Relaxed structures from a DFT study of amorphous W72Si18N10; melt-quenched

They can include metastable forms, forms that only their symmetry keeps from distorting, and reference structures, such as a clean host or a free molecule. Many lattices were held, and may come from another functional. Learned potentials proposed many of the starting structures, and made any amorphous part.

A cell of the glass (14 N, 25 Si and 101 W atoms), relaxed in PBEsol with its volume free:
140
Lattice="12.6248 0 0 0 12.6248 0 0 0 12.6248" pbc="T T T"
W 2.392 4.104 0.049
W 8.694 9.196 0.05
Si 4.743 4.999 0.214
W 9.496 11.764 0.345
N 0.875 9.319 0.403
W 3.73 11.77 0.392
W 7.821 1.258 0.749
W 10.727 7.527 0.741
W 6.337 8.003 0.719
Si 3.841 8.39 0.691
W 4.696 2.373 1.132
W 0.406 5.598 1.127
W 1.263 11.308 1.073
W 10.462 1.78 1.211
W 10.208 4.709 1.243
N 2.513 2.409 1.278
W 7.155 4.234 1.291
N 7.289 6.304 1.411
Si 5.342 10.172 1.625
W 0.5 1.516 1.924
W 0.531 8.057 1.942
W 3.216 6.271 1.966
W 11.575 11.958 2.19
W 7.742 9.943 2.421
W 5.838 12.489 2.415
W 3.003 0.748 2.503
W 8.64 7.444 2.459
W 10.411 9.603 2.507
Si 4.887 4.41 2.684
Si 6.615 2.154 2.761
W 2.297 3.816 2.771
W 8.985 3.086 2.946
W 3.268 10.7 2.889
W 9.05 12.59 2.908
W 12.034 3.688 3.043
W 6.294 6.332 3.18
W 11.043 6.509 3.183
W 4.692 8.362 3.155
Si 0.475 10.147 3.206
N 10.199 4.683 3.384
N 7.374 11.631 3.584
Si 11.081 1.38 3.775
Si 2.298 8.066 3.847
W 0.997 5.916 3.902
W 4.132 2.632 4.196
W 1.167 12.17 4.234
Si 1.31 2.007 4.318
W 5.811 10.571 4.43
W 6.807 3.825 4.556
W 8.796 5.638 4.658
W 3.613 5.898 4.662
W 12.348 8.336 4.736
W 3.984 12.595 4.849
N 12.554 4.545 4.935
W 7.266 8.257 4.895
W 9.793 8.33 4.898
W 11.307 10.933 4.876
Si 6.121 1.283 4.975
W 8.685 10.81 5.025
W 3.1 10.119 5.372
Si 9.235 3.108 5.53
N 1.605 8.779 5.488
Si 4.821 8.286 5.598
W 1.901 4.005 5.729
W 9.738 0.584 5.844
W 11.874 2.892 5.874
W 6.059 6.052 5.883
W 11.563 6.076 6.047
Si 12.408 0.26 6.21
Si 3.064 1.884 6.325
W 5.106 3.571 6.504
Si 7.14 11.985 6.658
W 0.651 10.164 6.772
W 7.548 1.838 6.884
W 1.284 7.239 6.874
W 2.423 12.245 7.006
W 8.772 6.876 7.068
W 5.011 10.552 7.055
W 7.744 4.372 7.262
Si 3.262 5.527 7.272
W 10.966 8.544 7.315
W 8.326 9.682 7.287
W 5.104 0.83 7.432
W 10.442 4.301 7.492
Si 6.505 7.99 7.457
W 10.686 11.151 7.558
W 1.021 1.931 7.836
W 3.978 7.874 7.919
W 0.91 4.776 8.126
N 1.679 8.925 8.118
W 10.997 1.289 8.203
W 3.535 3.208 8.424
N 7.532 11.262 8.38
N 4.019 11.89 8.395
W 5.521 5.752 8.477
Si 0.387 12.012 8.544
W 8.63 0.297 8.777
N 9.817 7.372 8.806
W 11.794 6.577 9.036
N 7.08 4.565 9.146
W 2.859 10.286 9.092
W 6.173 2.592 9.178
Si 9.021 2.804 9.203
Si 5.723 9.383 9.267
W 0.051 9.539 9.411
W 9.066 5.471 9.565
W 1.876 7.486 9.593
W 5.881 11.864 9.551
W 3.191 0.653 9.772
W 7.652 7.812 9.829
W 11.423 3.633 9.858
W 3.374 5.394 10.088
W 8.278 10.403 10.075
W 1.717 3.055 10.226
W 10.94 11.652 10.218
W 0.049 1.193 10.263
W 10.284 8.332 10.556
W 4.732 7.649 10.749
W 6.415 5.152 10.934
W 0.784 5.339 10.878
W 4.304 3.06 11.033
W 1.213 11.615 10.952
Si 7.736 0.277 11.078
W 10.027 1.358 11.113
Si 4.689 10.245 11.243
N 9.881 10.283 11.345
N 6.598 7.163 11.464
W 10.957 5.675 11.559
W 2.378 9.365 11.604
W 5.28 0.695 11.75
W 0.142 7.773 11.685
W 9.03 3.683 11.759
Si 6.647 2.825 11.867
Si 2.512 6.72 12.169
W 2.144 1.241 12.261
W 12.19 3.127 12.336
W 8.428 6.432 12.285
W 11.705 10.149 12.388
W 6.74 11.05 12.445
Si 12.058 0.226 12.482

A cell of the glass (14 N, 25 Si and 101 W atoms), relaxed in PBEsol with its volume free:
140
Lattice="12.6804 0 0 0 12.6804 0 0 0 12.6804" pbc="T T T"
W 11.112 3.169 0.024
W 4.958 2.23 0.078
W 4.961 7.459 0.144
W 6.421 10.115 0.146
W 8.98 4.469 0.48
W 2.105 5.775 0.559
N 10.486 1.335 0.691
N 8.421 6.39 0.689
W 2.744 0.982 0.926
Si 6.207 5.147 0.943
W 11.872 5.837 1.038
W 1.201 11.294 1.024
W 6.75 0.004 1.16
W 7.307 7.964 1.264
W 9.187 9.765 1.339
W 0.825 3.359 1.436
W 2.851 8.667 1.388
W 9.692 12.306 1.484
W 11.693 8.62 1.596
W 4.321 11.127 1.643
W 6.876 2.818 1.751
W 3.72 3.808 1.775
W 12.207 1.025 1.893
Si 1.006 7.228 2.213
W 9.75 2.303 2.376
W 9.522 6.646 2.462
Si 5.298 8.12 2.619
W 11.567 10.978 2.829
N 0.525 12.185 2.775
W 4.678 1.263 2.948
W 3.423 6.385 2.921
W 6.604 10.334 3.039
N 5.741 12.185 3.039
W 11.028 4.458 3.062
Si 1.47 9.888 3.065
W 5.974 5.337 3.339
W 2.582 12.189 3.283
W 2.125 2.164 3.402
W 1.234 4.97 3.449
Si 9.025 11.031 3.507
W 7.55 0.591 3.612
N 7.943 5.995 3.583
W 8.382 4.042 3.684
W 11.901 6.815 3.882
W 3.855 9.588 3.906
W 9.972 8.748 4.013
W 10.297 0.415 4.121
N 8.911 1.956 4.244
W 12.327 2.502 4.238
Si 6.267 2.934 4.243
W 7.459 7.828 4.289
W 3.994 3.927 4.535
W 1.926 7.85 4.534
Si 12.453 9.213 4.59
W 0.304 0.097 4.763
W 9.461 5.964 5.148
W 4.942 7.061 5.094
W 4.923 11.752 5.225
Si 1.576 3.558 5.524
W 1.886 10.83 5.544
N 6.828 12.655 5.462
W 2.96 1.071 5.632
W 10.106 2.903 5.646
Si 5.886 9.35 5.582
W 10.787 10.758 5.589
W 7.92 10.82 5.681
W 11.885 4.828 5.913
W 2.914 5.829 6.046
Si 5.35 2.336 6.251
Si 10.924 0.518 6.445
W 7.757 4.011 6.425
W 11.178 7.754 6.363
Si 7.174 6.551 6.531
Si 0.71 6.726 6.53
W 3.466 9.154 6.648
N 1.494 0.058 6.663
W 8.789 8.545 6.698
W 0.355 1.958 7.115
Si 6.583 0.342 7.183
W 5.483 4.808 7.222
W 0.688 9.157 7.161
W 3.282 3.1 7.295
N 5.096 12.077 7.291
N 7.635 11.584 7.639
W 3.211 11.716 7.621
W 12.584 11.733 7.631
Si 8.788 2.247 7.809
W 9.589 6.191 7.84
W 4.966 7.533 7.843
W 0.994 4.541 7.911
Si 10.889 9.756 7.96
W 5.85 10.279 7.956
W 10.673 3.908 8.216
Si 3.468 5.304 8.412
W 6.441 2.386 8.581
W 2.148 7.371 8.631
W 10.732 1.13 8.79
W 12.134 6.401 8.826
W 8.404 10.131 8.915
W 7.526 7.602 8.963
W 7.732 4.834 9.074
W 8.347 0.145 9.23
Si 1.971 2.533 9.338
N 4.951 1.396 9.513
W 3.221 9.708 9.473
Si 0.335 0.715 9.569
N 2.866 11.749 9.609
W 0.213 9.168 9.72
W 10.319 8.104 9.87
W 10.768 11.281 9.918
W 12.285 3.165 10.047
W 4.392 3.381 9.96
W 5.123 6.15 10.026
W 2 5.267 10.344
W 9.174 2.793 10.417
W 5.587 8.805 10.413
Si 6.503 11.124 10.428
W 3.455 0.755 10.597
W 1.142 11.453 10.723
W 10.51 5.266 10.84
W 6.477 0.953 10.892
N 8.543 4.766 11.05
W 2.797 7.689 11.265
W 6.682 3.732 11.423
W 7.422 6.521 11.45
W 8.367 9.123 11.363
W 11.074 0.658 11.491
W 12.624 7.182 11.498
W 8.646 11.664 11.766
W 2.409 3.13 11.855
Si 0.253 4.638 11.899
W 4.317 5.032 12.119
Si 3.939 9.844 12.068
Si 0.603 1.471 12.218
W 11.229 10.072 12.177
N 1.986 12.44 12.172
Si 1.035 9.282 12.256
Si 4.789 12.335 12.287
W 10.015 7.395 12.53
W 8.491 1.625 12.577

A cell of the glass (14 N, 25 Si and 101 W atoms), relaxed in PBEsol with its volume free:
140
Lattice="12.6363 0 0 0 12.6363 0 0 0 12.6363" pbc="T T T"
W 7.669 11.134 0.028
Si 9.55 0.118 0.131
Si 0.452 4.652 0.327
W 8.143 8.081 0.268
W 11.941 11.987 0.476
W 2.132 0.16 0.659
W 10.632 4.014 0.799
Si 3.808 7.631 0.895
W 5.058 11.771 0.896
W 0.142 1.999 1.109
Si 7.046 4.955 1.147
Si 2.495 3.434 1.267
W 5.874 2.755 1.42
W 4.599 5.139 1.445
Si 1.555 10.533 1.535
W 7.617 0.486 1.781
W 12.131 9.272 1.768
N 0.847 7.675 1.931
W 1.96 5.915 2.021
Si 4.14 1.197 2.058
W 11.817 6.439 2.121
W 10.404 1.398 2.204
W 6.327 7.395 2.242
W 9.876 11.314 2.25
W 8.953 6.031 2.302
W 7.088 10.02 2.35
W 9.554 8.566 2.474
W 4.144 9.677 2.601
W 8.433 3.172 2.727
W 0.531 3.972 3.017
W 0.181 12.114 3.034
W 1.995 1.646 3.098
Si 2.96 11.941 3.109
Si 10.725 4.401 3.243
W 3.913 6.995 3.38
W 3.591 3.901 3.455
W 5.72 12.136 3.49
W 6.477 4.844 3.714
Si 6.213 2.096 3.767
N 2.755 8.663 3.777
W 0.867 7.831 3.935
W 8.294 0.558 4.192
W 11.342 9.897 4.178
Si 12.516 1.593 4.368
Si 10.663 12.374 4.416
W 10.752 6.98 4.503
W 7.867 7.521 4.549
W 1.613 10.238 4.458
W 8.548 10.543 4.475
Si 4.021 1.272 4.704
W 5.826 9.371 4.679
W 10.261 2.384 4.774
W 8.999 4.933 4.864
W 1.86 5.634 4.963
Si 5.516 6.629 5.137
W 1.807 3.029 5.4
W 4.043 11.32 5.377
N 3.334 4.412 5.48
W 11.989 4.679 5.482
N 0.033 6.744 5.455
W 1.81 0.232 5.618
W 7.736 2.734 5.712
W 5.117 3.591 5.699
W 3.501 8.285 5.703
Si 9.699 8.861 5.928
W 6.637 12.008 6.143
W 12.26 11.56 6.202
W 12.127 8.751 6.372
W 9.534 0.169 6.638
Si 7.479 9.694 6.599
Si 9.472 6.451 6.722
N 6.015 2.23 6.84
W 7.068 5.414 6.833
W 12.161 2.041 6.858
W 3.926 5.687 7.114
W 2.141 10.166 7.098
W 4.221 1.317 7.239
W 9.89 3.813 7.163
W 1.424 7.02 7.175
N 8.885 2.011 7.294
W 5.97 7.75 7.26
N 11.837 4.096 7.451
W 5.005 10.133 7.512
Si 2.004 2.168 7.704
W 1.163 4.493 7.776
N 0.787 8.866 7.89
W 7.219 1.185 8.042
W 10.092 10.445 8.018
W 11.544 6 8.311
W 1.567 12.509 8.299
Si 11.642 0.015 8.417
W 5.595 3.515 8.414
Si 3.586 8.12 8.394
W 8.555 8.243 8.426
W 7.563 11.261 8.629
Si 4.133 12.079 8.669
N 6.935 4.94 8.883
W 12.623 10.38 8.936
W 9.9 1.594 9.055
W 8.877 5.528 9.13
N 9.444 3.565 9.17
Si 2.621 5.981 9.349
W 3.283 3.534 9.406
W 5.229 6.068 9.41
N 10.11 7.054 9.405
W 0.243 2.272 9.549
W 0.908 7.952 9.721
W 2.805 10.273 9.748
W 5.691 8.774 9.8
W 5.371 1.271 9.971
W 7.69 3.109 10.147
W 10.922 8.627 10.203
W 0.473 5.202 10.405
W 10.504 11.572 10.511
W 8.14 0.324 10.633
W 10.809 3.935 10.597
Si 7.578 7.221 10.553
W 8.171 9.71 10.579
W 5.635 11.271 10.614
W 0.613 12.534 10.774
W 3.332 7.856 11.017
N 12.259 7.056 11.065
Si 3.233 12.31 11.087
N 3.556 3.545 11.376
W 5.646 3.923 11.595
W 11.161 1.644 11.695
W 1.551 2.671 11.673
W 0.508 10.042 11.674
W 8.491 5.306 11.909
N 10.48 5.392 11.866
W 2.971 5.351 12.011
W 5.71 6.552 12.087
Si 6.419 0.993 12.239
W 4.044 1.744 12.153
W 0.998 7.399 12.524
W 3.269 10.032 12.466
W 8.391 2.704 12.625
W 10.689 7.166 12.616
W 5.732 9.19 12.612
W 10.228 9.896 12.556
